Relaxed structures: F-43m InAs(111)A on Fm-3m Na2Se(111)

4 cells of InAs(111)A on 3 of Na2Se(111), with [1-10] along [1-21]; the film is strained by −4.2% and −4.2% in the plane and +2.9% along its normal. The learned potential PET-MAD placed the film on the substrate, for up to three pairs of terminations. DFT then relaxed up to 6 Å on each side of the interface, with the rest of the substrate held and the rest of the film rigid, and the same atoms of each slab alone.

The interface (28 As, 28 In, 30 Na and 15 Se atoms), relaxed in r2SCAN+rVV10:
101
Lattice="0 8.2494 0 -7.1441 -4.1247 0 0 0 57.6" pbc="T T F"
Na -4.758 -2.748 7.276
Na -7.14 1.377 7.276
Na -2.377 1.377 7.276
Se -7.138 -1.374 8.147
Se -4.756 2.751 8.147
Se -2.375 6.876 8.147
Na -7.134 -4.118 9.169
Na -4.753 0.006 9.169
Na -2.372 4.131 9.169
Na -2.387 -1.378 11.096
Na -4.768 2.747 11.096
Na -0.005 2.747 11.096
Se -4.763 0 12.071
Se 0 0 12.071
Se -2.381 4.125 12.071
Na -4.763 -2.75 13.043
Na -2.381 1.375 13.043
Na 0 5.5 13.043
Na -4.763 0 14.987
Na 0 0 14.987
Na -2.381 4.125 14.987
Se -4.763 -2.75 15.959
Se -2.381 1.375 15.959
Se 0 5.5 15.959
Na -2.381 -1.375 16.932
Na -4.763 2.75 16.932
Na 0 2.75 16.932
Na -4.763 -2.75 18.876
Na -2.381 1.375 18.876
Na 0 5.5 18.876
Se -2.381 -1.375 19.848
Se -4.763 2.75 19.848
Se 0 2.75 19.848
Na -4.726 -0.016 20.797
Na -0.001 0.037 20.797
Na -2.41 4.1 20.796
Na -7.123 -1.276 22.775
Na -4.852 2.697 22.78
Na -2.285 6.806 22.774
Se -7.139 -4.041 23.713
Se -4.671 -0.045 23.711
Se -2.442 4.062 23.701
Na -2.37 1.369 24.387
Na -4.736 5.492 24.485
Na -0.017 5.471 25.071
In -6.992 -3.222 26.659
In -4.016 -0.552 26.682
In -3.252 3.73 26.707
As -6.512 -0.684 27.101
As -5.709 2.882 27.095
As -2.104 5.969 27.095
As -2.338 1.356 27.268
In -6.11 -0.81 29.714
In -5.768 3.306 29.71
In -2.404 5.684 29.716
In -2.346 1.355 29.934
As -4.774 5.47 30.732
As -4.775 1.177 30.767
As -1.302 3.55 30.768
As -1.012 7.575 30.77
In -4.745 1.363 33.376
In -1.173 3.425 33.376
In -4.745 5.488 33.376
In -1.173 7.55 33.376
As -7.126 -2.762 34.365
As -3.554 -0.699 34.365
As -7.126 1.363 34.365
As -3.554 3.425 34.365
In -7.127 -2.762 36.991
In -3.554 -0.699 36.991
In -7.127 1.363 36.991
In -3.554 3.425 36.991
As -5.935 -0.699 37.98
As -2.363 1.363 37.98
As -5.935 3.425 37.98
As -2.363 5.488 37.98
In -5.936 -0.699 40.606
In -2.364 1.363 40.606
In -5.936 3.425 40.606
In -2.364 5.488 40.606
As -4.744 1.363 41.596
As -1.172 3.425 41.596
As -4.744 5.488 41.596
As -1.172 7.55 41.596
In -4.745 1.363 44.221
In -1.173 3.425 44.221
In -4.745 5.488 44.221
In -1.173 7.55 44.221
As -3.554 -0.7 44.987
As -7.124 -2.763 45.269
As -7.125 1.363 45.268
As -3.556 3.425 45.27
In -3.56 -0.706 47.473
In -7.065 -2.888 47.961
In -7.067 1.48 47.961
In -3.71 3.417 47.96
As -5.857 -0.704 48.808
As -2.414 1.283 48.809
As -2.416 5.55 48.811
As -5.948 3.419 49.243
In -3.558 -0.702 50.382

The strained slab of F-43m InAs(111)A alone (28 As and 28 In atoms), relaxed in r2SCAN+rVV10:
56
Lattice="0 8.2494 0 -7.1441 -4.1247 0 0 0 38.4" pbc="T T F"
In -6.887 -2.799 7.508
In -3.631 -0.866 7.513
In -3.683 3.6 7.509
As -6.117 -0.351 7.595
As -6.181 2.975 7.59
As -1.945 5.487 7.6
As -2.341 1.375 7.67
In -5.956 3.371 10.248
In -5.939 -0.705 10.252
In -2.355 1.356 10.339
In -2.354 5.472 10.255
As -4.751 1.337 11.298
As -1.161 3.427 11.299
As -4.756 5.454 11.254
As -1.176 7.522 11.298
In -4.752 1.347 13.905
In -1.18 3.41 13.905
In -4.752 5.472 13.905
In -1.18 7.534 13.905
As -7.132 -2.777 14.895
As -3.56 -0.715 14.895
As -7.132 1.347 14.895
As -3.56 3.409 14.895
In -7.133 -2.777 17.521
In -3.561 -0.715 17.521
In -7.133 1.347 17.521
In -3.561 3.41 17.521
As -5.942 -0.715 18.51
As -2.37 1.347 18.51
As -5.942 3.409 18.51
As -2.37 5.472 18.51
In -5.942 -0.715 21.136
In -2.37 1.347 21.136
In -5.942 3.41 21.136
In -2.37 5.472 21.136
As -4.751 1.347 22.126
As -1.179 3.41 22.126
As -4.751 5.472 22.126
As -1.179 7.534 22.126
In -4.752 1.347 24.751
In -1.18 3.41 24.751
In -4.752 5.472 24.751
In -1.18 7.534 24.751
As -3.561 -0.716 25.517
As -7.131 -2.779 25.799
As -7.132 1.347 25.798
As -3.562 3.409 25.8
In -3.566 -0.722 28.003
In -7.072 -2.904 28.491
In -7.074 1.464 28.49
In -3.717 3.401 28.49
As -5.864 -0.72 29.338
As -2.421 1.267 29.339
As -2.422 5.534 29.341
As -5.954 3.403 29.773
In -3.565 -0.718 30.912

The interface (28 As, 28 In, 30 Na and 15 Se atoms), relaxed in r2SCAN+rVV10:
101
Lattice="0 8.2494 0 -7.1441 -4.1247 0 0 0 57.6" pbc="T T F"
Na -4.758 -2.748 7.06
Na -7.14 1.377 7.06
Na -2.377 1.377 7.06
Se -7.138 -1.374 7.931
Se -4.756 2.751 7.931
Se -2.375 6.876 7.931
Na -7.134 -4.118 8.953
Na -4.753 0.006 8.953
Na -2.372 4.131 8.953
Na -2.387 -1.378 10.88
Na -4.768 2.747 10.88
Na -0.005 2.747 10.88
Se -4.763 0 11.855
Se 0 0 11.855
Se -2.381 4.125 11.855
Na -4.763 -2.75 12.827
Na -2.381 1.375 12.827
Na 0 5.5 12.827
Na -4.763 0 14.771
Na 0 0 14.771
Na -2.381 4.125 14.771
Se -4.763 -2.75 15.743
Se -2.381 1.375 15.743
Se 0 5.5 15.743
Na -2.381 -1.375 16.715
Na -4.763 2.75 16.715
Na 0 2.75 16.715
Na -4.763 -2.75 18.66
Na -2.381 1.375 18.66
Na 0 5.5 18.66
Se -2.381 -1.375 19.632
Se -4.763 2.75 19.632
Se 0 2.75 19.632
Na -7.126 4.11 20.538
Na -4.778 0.026 20.58
Na -2.369 4.106 20.614
Na -2.457 -1.413 22.517
Na -7.109 -1.382 22.556
Na -4.759 2.8 22.613
Se -4.812 0.033 23.413
Se -2.333 4.092 23.503
Se -0.082 -0.036 23.581
Na -0.032 5.346 24.535
Na -2.528 1.414 24.568
Na -4.327 -2.488 24.71
As -6.083 3.781 25.809
In -3.068 -0.578 26.94
In -6.658 -2.616 27.711
In -6.459 1.823 27.848
In -2.683 3.705 28.317
As -5.343 -0.464 28.445
As -1.934 1.295 28.616
As -1.766 6.041 28.688
As -5.177 3.814 28.879
In -5.384 -0.472 31.162
In -1.803 1.588 31.268
In -1.8 5.715 31.306
In -5.377 3.647 31.429
As -4.186 1.588 32.285
As -0.613 3.651 32.285
As -4.186 5.713 32.285
As -0.613 7.775 32.285
In -4.186 1.588 34.91
In -0.614 3.651 34.91
In -4.186 5.713 34.91
In -0.614 7.776 34.91
As -6.567 -2.536 35.9
As -2.995 -0.474 35.9
As -6.567 1.588 35.9
As -2.995 3.651 35.9
In -6.568 -2.536 38.526
In -2.996 -0.474 38.526
In -6.568 1.588 38.526
In -2.996 3.651 38.526
As -5.376 -0.474 39.515
As -1.804 1.588 39.515
As -5.376 3.651 39.515
As -1.804 5.713 39.515
In -5.377 -0.474 42.141
In -1.805 1.589 42.141
In -5.377 3.651 42.141
In -1.805 5.713 42.141
As -4.186 1.588 43.13
As -0.613 3.651 43.13
As -4.186 5.713 43.13
As -0.613 7.775 43.13
In -4.197 1.583 45.755
In -0.621 3.631 45.753
In -4.208 5.711 45.752
In -0.62 7.777 45.753
As -6.577 -2.546 46.722
As -2.996 -0.495 46.759
As -6.597 1.578 46.755
As -2.998 3.663 46.756
In -6.581 -2.538 49.338
In -3.2 -0.144 49.362
In -6.179 1.578 49.353
In -3.213 3.305 49.356
As -5.428 -0.552 50.606
As -1.735 1.586 50.603
As -5.44 3.713 50.602

The strained slab of F-43m InAs(111)A alone (28 As and 28 In atoms), relaxed in r2SCAN+rVV10:
56
Lattice="0 8.2494 0 -7.1441 -4.1247 0 0 0 38.4" pbc="T T F"
As -5.34 3.623 6.704
In -6.341 -2.884 8.574
In -6.341 1.893 8.582
In -3.333 3.628 8.575
In -2.953 -0.489 9.292
As -5.5 -0.5 9.503
As -1.679 1.718 9.499
As -1.69 5.549 9.503
As -5.339 3.63 10.216
In -5.363 -0.491 12.247
In -1.749 1.597 12.248
In -1.75 5.672 12.248
In -5.336 3.634 12.67
As -4.146 1.571 13.343
As -0.574 3.633 13.343
As -4.146 5.695 13.343
As -0.574 7.758 13.343
In -4.146 1.571 15.969
In -0.574 3.633 15.969
In -4.146 5.696 15.969
In -0.574 7.758 15.969
As -6.527 -2.554 16.958
As -2.955 -0.492 16.958
As -6.527 1.571 16.958
As -2.955 3.633 16.958
In -6.528 -2.554 19.584
In -2.956 -0.492 19.584
In -6.528 1.571 19.584
In -2.956 3.633 19.584
As -5.337 -0.492 20.573
As -1.764 1.571 20.573
As -5.337 3.633 20.573
As -1.764 5.695 20.573
In -5.337 -0.491 23.199
In -1.765 1.571 23.199
In -5.337 3.633 23.199
In -1.765 5.696 23.199
As -4.146 1.571 24.189
As -0.574 3.633 24.189
As -4.146 5.695 24.189
As -0.574 7.758 24.189
In -4.157 1.566 26.813
In -0.581 3.613 26.811
In -4.168 5.693 26.81
In -0.58 7.759 26.811
As -6.537 -2.563 27.78
As -2.956 -0.513 27.817
As -6.557 1.561 27.813
As -2.958 3.646 27.814
In -6.541 -2.556 30.396
In -3.161 -0.162 30.421
In -6.139 1.56 30.411
In -3.174 3.287 30.414
As -5.389 -0.569 31.664
As -1.695 1.568 31.661
As -5.4 3.695 31.661
